Relaxed structures: La2FeGa10

In La2FeGa10, one Ga atom in 20 (site 2 of 4) was replaced by Si, Zn or Sn. All runs used one cell of 26 atoms, in which the atoms and the lattice relaxed.

La2FeGa10 (Fmmm), spin-polarized, not the ground state, relaxed in PBEsol:
{"group": "Fmmm", "cell": {"a": 6.004, "b": 6.049, "c": 26.618}, "sites": [["Fe", "4a", 0, 0, 0], ["Ga", "8f", 0.25, 0.25, 0.25], ["Ga", "8i", 0, 0, 0.3042], ["Ga", "8i", 0, 0, 0.3953], ["Ga", "16j", 0.25, 0.25, 0.0479], ["La", "8i", 0, 0, 0.1427]]}

La2FeGa10 (Fmmm), spin-polarized, not the ground state, relaxed in r2SCAN (doubtful):
{"group": "Fmmm", "cell": {"a": 6.148, "b": 6.206, "c": 26.255}, "sites": [["Fe", "4a", 0, 0, 0], ["Ga", "8f", 0.25, 0.25, 0.25], ["Ga", "8i", 0, 0, 0.3028], ["Ga", "8i", 0, 0, 0.3959], ["Ga", "16j", 0.25, 0.25, 0.0496], ["La", "8i", 0, 0, 0.1439]]}

Si substituting for Ga (site 2 of 4) in La2FeGa10 (Fmmm), 1 in 20, spin-polarized, not the ground state, relaxed in PBEsol:
26
Lattice="-4.2742 4.2742 0 -4.2528 -4.2528 0 2.1264 2.1264 13.2511" pbc="T T T"
Ga -4.26 -2.124 1.265
Ga -6.398 0.014 1.265
Ga -2.129 0.007 1.265
Ga -4.267 2.145 1.265
Ga -2.126 -2.126 2.78
Ga -2.137 2.137 2.783
La -4.264 0.011 3.751
La 0 0 3.783
Ga -2.126 -2.126 5.207
Ga -2.137 2.137 5.209
Ga -2.114 0.007 6.643
Ga -0.007 2.114 6.643
Ga -4.267 2.16 6.643
Ga -2.16 4.267 6.643
Ga -4.264 0.011 8.057
Si 0 0 8.071
La -2.137 2.137 9.45
La -2.126 -2.126 9.456
Ga -4.264 0.011 10.469
Ga 0 0 10.459
Ga -2.136 0.007 11.98
Ga -4.267 2.138 11.98
Ga -0.007 2.136 11.98
Ga -2.138 4.267 11.98
Fe -2.126 -2.126 13.241
Fe -2.137 2.137 13.246

Si substituting for Ga (site 2 of 4) in La2FeGa10 (Fmmm), 1 in 20, spin-polarized, not the ground state, relaxed in r2SCAN (doubtful):
26
Lattice="-4.3441 4.3441 0 -4.4122 -4.4122 0 2.2061 2.2061 13.0289" pbc="T T T"
Ga -4.403 -2.223 1.295
Ga -6.567 -0.058 1.295
Ga -2.189 -0.01 1.295
Ga -4.354 2.155 1.295
Ga -2.206 -2.206 2.717
Ga -2.172 2.172 2.738
La -4.378 -0.034 3.739
La 0 0 3.757
Ga -2.206 -2.206 5.167
Ga -2.172 2.172 5.183
Ga -2.174 -0.022 6.538
Ga -4.366 2.17 6.538
Ga 0.022 2.174 6.538
Ga -2.17 4.366 6.538
Ga -4.378 -0.034 7.885
Si 0 0 7.863
La -2.172 2.172 9.245
La -2.206 -2.206 9.257
Ga -4.378 -0.034 10.318
Ga 0 0 10.272
Ga -2.182 -0.015 11.722
Ga -4.359 2.162 11.722
Ga 0.015 2.182 11.722
Ga -2.162 4.359 11.722
Fe -2.206 -2.206 13.021
Fe -2.172 2.172 13.023

Zn substituting for Ga (site 2 of 4) in La2FeGa10 (Fmmm), 1 in 20, spin-polarized, not the ground state, relaxed in PBEsol:
26
Lattice="-4.2644 4.2644 0 -4.2337 -4.2337 0 2.1168 2.1168 13.3149" pbc="T T T"
Fe 0 0 0
Ga -4.235 -2.106 1.278
Ga -6.371 0.03 1.278
Ga -2.127 0.001 1.278
Ga -4.264 2.137 1.278
Ga -2.117 -2.117 2.8
Ga -2.132 2.132 2.787
La -4.249 0.015 3.848
La 0 0 3.813
Ga -2.117 -2.117 5.226
Ga -2.132 2.132 5.219
Ga -2.096 0.009 6.68
Ga -0.009 2.096 6.68
Ga -4.256 2.169 6.68
Ga -2.169 4.256 6.68
Ga -4.249 0.015 8.087
Zn 0 0 8.085
La -2.117 -2.117 9.491
La -2.132 2.132 9.491
Ga -4.249 0.015 10.529
Ga 0 0 10.474
Ga -2.105 0.006 12.025
Ga -0.006 2.105 12.025
Ga -4.258 2.16 12.025
Ga -2.16 4.258 12.025
Fe -2.132 2.132 13.311

Zn substituting for Ga (site 2 of 4) in La2FeGa10 (Fmmm), 1 in 20, spin-polarized, not the ground state, relaxed in r2SCAN (doubtful):
26
Lattice="-4.3443 4.3443 0 -4.3299 -4.3299 0 2.1649 2.1649 13.2165" pbc="T T T"
Fe 0 0 -0.001
Ga -4.333 -2.159 1.307
Ga -6.503 0.011 1.307
Ga -2.171 0.004 1.307
Ga -4.341 2.173 1.307
Ga -2.165 -2.165 2.761
Ga -2.172 2.172 2.759
La -4.337 0.007 3.847
La 0 0 3.808
Ga -2.165 -2.165 5.205
Ga -2.172 2.172 5.204
Ga -2.134 0.004 6.628
Ga -0.004 2.134 6.628
Ga -4.341 2.21 6.628
Ga -2.21 4.341 6.628
Ga -4.337 0.007 7.992
Zn 0 0 8.008
La -2.165 -2.165 9.398
La -2.172 2.172 9.397
Ga 0 0 10.416
Ga -4.337 0.007 10.454
Ga -2.156 0.003 11.902
Ga -4.341 2.189 11.902
Ga -0.003 2.156 11.902
Ga -2.189 4.341 11.902
Fe -2.172 2.172 13.215
